Relaxed surfaces of H6PbZnF12 (R-3)

Miller indices refer to the conventional cell with roughly a = 9.0 Å, c = 9.7 Å. A slab's termination, or an adsorbate's site, needn't be the most stable one. Unless it was free, the lattice is the bulk crystal's, which may come from another functional.

A (11-23) slab (60 F, 30 H, 5 Pb and 5 Zn atoms), relaxed in r2SCAN+rVV10 with the first 33 atoms held:
100
Lattice="6.2231 0 0 0.6991 14.5103 0 0 0 27.5397" pbc="T T F"
F 3.849 8.426 11.561
Pb 4.825 6.605 11.798
F 5.801 4.783 12.034
F 0.909 2.109 12.347
H 6.234 1.681 12.425
F 6.309 10.057 12.438
F 5.003 1.097 12.529
F 6.455 7.697 12.487
H 6.37 9.06 12.458
H 3.141 8.915 12.622
F 0.805 12.842 12.813
Zn 1.713 11.058 13.105
F 2.622 9.273 13.396
H 6.509 13.2 13.587
F 3.948 6.508 13.681
F 3.195 14.418 13.722
H 2.717 5.924 13.785
F 3.341 12.058 13.771
H 3.28 13.055 13.752
F 1.818 5.496 13.863
F 3.15 2.822 14.175
Pb 4.126 1 14.412
F 5.801 13.69 14.648
H 6.234 10.587 15.039
F 0.909 11.015 14.961
F 5.756 2.093 15.102
H 5.671 3.456 15.072
F 5.61 4.453 15.052
F 5.003 10.003 15.143
H 2.442 3.311 15.236
F 6.329 7.238 15.427
Zn 1.014 5.454 15.719
F 1.923 3.669 16.01
H 1.265 5.899 7.118
F 0.687 6.64 7.178
F 6.199 12.302 7.176
F 3.023 5.996 7.607
F 1.461 9.334 7.562
Zn 2.429 7.725 8.083
H 3.717 4.991 8.176
F 4.101 8.699 8.291
H 0.955 9.835 8.326
H 4.007 9.746 8.375
F 3.861 10.973 8.476
H 3.29 3.109 8.619
F 4.165 4.184 8.569
F 2.618 2.38 8.673
F 4.341 13.93 8.905
Pb 5.513 12.194 9.035
F 6.563 10.369 9.294
H 0.118 0.162 9.8
F 0.124 1.176 9.763
F 5.649 6.737 9.887
H 0.637 7.243 9.861
F 1.579 7.624 9.854
F 0.831 13.351 9.853
H 3.792 14.457 9.961
F 0.832 3.938 10.205
Zn 1.736 2.124 10.489
F 2.647 0.378 10.772
F 4.704 11.997 10.932
H 0.304 4.286 10.973
F 3.212 5.532 11.055
H 3.446 11.475 11.113
H 3.27 4.145 11.176
F 3.314 3.16 11.258
F 2.532 11.1 11.25
H 5.759 7.57 16.198
F 2.515 8.768 16.17
F 3.257 0.935 16.309
H 2.564 7.45 16.322
H 2.051 0.295 16.405
F 2.612 6.439 16.4
F 1.866 14.347 16.459
F 3.069 11.66 16.832
Pb 4.094 9.833 17.015
F 4.99 7.961 17.18
F 0.3 5.285 17.619
H 5.58 12.3 17.626
F 5.523 13.338 17.628
H 5.612 4.937 17.711
F 5.698 11.036 17.652
F 5.745 1.63 17.756
H 2.373 12.124 17.844
F 4.335 4.36 17.868
Zn 0.924 14.251 18.241
H 5.036 1.964 18.336
F 1.845 12.538 18.616
F 0.954 8.525 18.735
H 1.785 8.932 18.9
F 3.286 9.67 18.864
F 1.771 0.7 19.134
H 1.68 1.675 19.271
F 4.143 2.206 19.448
F 1.543 3.048 19.483
F 2.389 5.928 19.509
Pb 3.278 4.167 19.627
H 4.8 0.862 20.039
F 5.391 0.114 20.075
F 4.179 4.234 21.394

A (10-11) slab (72 F, 36 H, 6 Pb and 6 Zn atoms), relaxed in r2SCAN+rVV10 with the first 46 atoms held:
120
Lattice="8.2918 0 0 0 9.282 0 0 0 32.822" pbc="T T F"
F 0.329 4.159 12.854
F 4.475 8.8 12.854
Zn 2.572 0 13.344
Zn 6.718 4.641 13.344
F 0.669 0.482 13.834
F 4.815 5.123 13.834
F 3.19 1.63 14.371
F 7.336 6.271 14.371
H 0.325 0.093 14.687
F 6.119 1.243 14.745
H 4.471 4.734 14.687
F 1.973 5.884 14.745
H 2.47 2.192 14.774
H 6.615 6.833 14.774
H 6.511 2.542 14.898
H 2.365 7.183 14.898
F 6.796 3.493 15.008
F 2.65 8.134 15.008
F 1.482 2.96 15.324
F 5.628 7.601 15.324
F 4.003 4.203 15.856
F 8.149 8.844 15.856
Pb 6.193 0 16.411
Pb 2.047 4.641 16.411
F 4.237 0.438 16.966
F 0.091 5.079 16.966
F 6.758 1.681 17.498
F 2.612 6.322 17.498
F 1.444 1.148 17.814
F 5.59 5.789 17.814
H 1.729 2.099 17.924
H 5.875 6.74 17.924
H 5.771 2.449 18.048
H 1.625 7.09 18.048
F 2.122 3.398 18.077
H 7.915 4.548 18.135
F 6.267 8.039 18.077
H 3.769 9.189 18.135
F 5.051 3.011 18.451
F 0.905 7.652 18.451
F 7.571 4.159 18.988
F 3.426 8.8 18.988
Zn 1.523 0 19.478
Zn 5.668 4.641 19.478
F 7.911 0.482 19.968
F 3.765 5.123 19.968
F 3.925 7.783 7.56
F 3.737 1.414 8.047
H 3.516 6.977 7.981
H 3.162 2.154 8.546
F 7.365 5.577 8.505
F 2.898 5.884 8.557
F 6.484 1.047 8.658
H 7.081 2.49 8.731
H 7.417 4.633 8.728
F 7.686 3.211 8.914
Zn 4.529 9.172 8.92
F 2.459 2.978 9.119
H 8.003 6.507 9.268
F 5.979 7.874 9.308
F 0.841 0.446 9.405
F 5.044 4.127 9.693
F 0.184 7.263 9.731
H 1.99 9.078 9.687
F 2.85 8.599 9.874
Pb 3.183 4.648 10.215
Pb 7.324 9.195 10.249
F 5.221 0.488 10.819
F 1.191 4.923 10.772
F 7.696 1.57 11.425
F 3.611 6.331 11.377
F 2.444 1.213 11.746
F 6.645 5.803 11.682
H 2.76 2.184 11.834
H 6.876 6.756 11.828
H 6.736 2.397 11.941
F 3.179 3.408 11.919
H 2.625 7.088 11.892
H 0.706 4.474 11.985
F 7.196 8.095 11.988
H 4.79 9.216 12.009
F 6.064 3.018 12.334
F 1.911 7.666 12.311
F 2.176 1.623 20.488
F 6.329 6.257 20.511
H 7.534 0.167 20.837
H 3.451 4.707 20.813
F 1.044 5.828 20.834
F 5.061 1.233 20.903
H 1.505 2.244 20.881
H 5.615 6.835 20.93
H 5.481 2.457 20.988
H 1.364 7.167 20.994
F 5.796 3.428 21.076
F 1.595 8.12 21.14
F 0.545 3.071 21.397
F 4.629 7.592 21.445
F 3.019 4.153 22.003
F 7.049 9 22.05
Pb 0.916 4.728 22.573
Pb 5.058 9.275 22.607
F 5.39 5.324 22.948
F 3.197 0.514 23.129
H 6.25 4.845 23.135
F 8.057 6.66 23.091
F 7.4 4.195 23.417
F 2.261 6.049 23.514
H 0.237 7.416 23.554
F 5.781 1.663 23.703
F 0.554 1.43 23.908
Zn 3.712 4.751 23.902
H 0.823 0.008 24.094
H 1.159 2.151 24.091
F 1.757 3.594 24.164
H 5.078 2.487 24.276
F 5.343 8.039 24.265
F 0.876 8.346 24.317
F 4.504 3.227 24.775
H 4.724 6.946 24.841
F 4.316 6.14 25.262
